Relaxed point defects in WNiPt (Pnma)

Each is one defect in a periodic cell, named by the atoms that it adds and removes. Nearby atoms may have rearranged, and its site needn't be the most stable one. Unless it was free, the lattice is the bulk crystal's, which may come from another functional.

One Ni vacancy (Ni15Pt16W16), relaxed in r2SCAN:
47
Lattice="-5.38 -7.7068 0 5.38 -7.7068 0 5.38 0 7.952" pbc="T T T"
Pt 1.925 -12.525 0.647
Pt -3.455 -8.669 0.647
Pt 1.878 -8.625 0.613
Pt 1.878 -4.862 0.613
Ni -0.691 -12.526 0.692
Ni -0.717 -8.69 0.708
Ni 4.689 -8.667 0.692
Ni -0.717 -4.797 0.708
W 0.603 -10.593 1.945
W 0.585 -6.743 1.936
W 0.603 -2.894 1.945
W 3.283 -10.575 2.024
W -2.08 -6.743 2.025
W 3.281 -6.743 2.014
W 5.989 -6.743 1.955
W 3.283 -2.912 2.024
Ni 1.988 -12.523 3.279
Pt -0.783 -8.685 3.327
Ni 1.992 -8.667 3.269
Pt 4.613 -8.661 3.327
Pt -0.783 -4.802 3.327
Ni 1.992 -4.82 3.269
Pt 4.613 -4.826 3.327
Ni 1.988 -0.964 3.279
Pt 0.783 -10.598 4.632
Pt 6.163 -10.596 4.632
Pt 0.774 -6.743 4.602
Ni 3.382 -14.45 4.672
Ni 3.399 -10.578 4.682
Ni 3.402 -6.743 4.693
Pt 6.155 -6.743 4.686
Ni 3.399 -2.909 4.682
W 2.111 -12.516 5.907
W 2.093 -8.663 5.924
W 7.491 -8.677 5.907
W 2.093 -4.824 5.924
W 4.796 -12.525 6.007
W -0.584 -8.668 6.007
W 4.79 -8.656 6.028
W 4.79 -4.83 6.028
Pt 3.462 -10.61 7.3
Ni 6.076 -10.591 7.263
Ni 0.705 -6.743 7.254
Pt 3.553 -6.743 7.32
Pt 8.837 -6.743 7.301
Pt 3.462 -2.877 7.3
Ni 6.076 -2.895 7.263
